Crystal record: InHfSb (P4/nmm)

InHfSb was derived from MgHfBi (P4/nmm; itself a constructed crystal) by replacing Mg by Zn, then replacing Bi by Sb, then replacing Zn by In.

The DFT code relaxed the cell in r2SCAN, with the DFT code's soft PAW datasets, plane waves to 500 eV, Gaussian smearing of 0.1 eV. A copy was also relaxed with PBEsol and the machine-learned potential PET-OMat-S.

Computing times, on virtual CPUs of a shared Intel Xeon server
Method | k-points | One run
r2SCAN | 9×9×6 | 2.4 min on 2 CPUs
PBEsol | 9×9×6 | 2.4 min on 1 CPU
r2SCAN+SOC | 9×9×6 | 3.5 min on 4 CPUs
HSE06 | 7×7×5 | 3.5 min on 8 CPUs
PET-OMat-S | n/a | under 1 s on 1 CPU
One run is the wall time to compute the 6-atom cell from scratch, at fixed geometry with those k-points, plus any analysis of its bands, orbitals and charges, which differs between methods.

The density of states is a broadened average over interpolated bands, and can be 20% or more from the value at the Fermi level itself.

{"space_group": "P4/nmm (No. 129, origin choice 1)", "abc_angstrom": [4.534, 4.534, 7.043], "angles": [90, 90, 90], "sites": [["In", "2c", 0.5, 0, 0.2998], ["Hf", "2a", 0, 0, 0], ["Sb", "2c", 0, 0.5, 0.2893]]}

At 0 K, r2SCAN finds no imaginary vibration at the zone centre, though the hybrid HSE06 in a DFT program finds almost no stiffness against one strain.

Property | r2SCAN | PBEsol | PET-OMat-S
Formation energy (eV/atom) | −0.287 | −0.257 | −0.233
Volume per atom (Å³) | 24.14 | 23.55 | 24.58
Bulk modulus (GPa) | n/a | n/a | 78
Density of states at E_F (states/eV per atom) | 0.30 | 0.36 | n/a
Highest phonon at Γ (cm⁻¹) | 173 | 172 | 171

It has no band gap in r2SCAN, and the states at the Fermi level are mainly Hf d and In p. It has none in HSE06 either.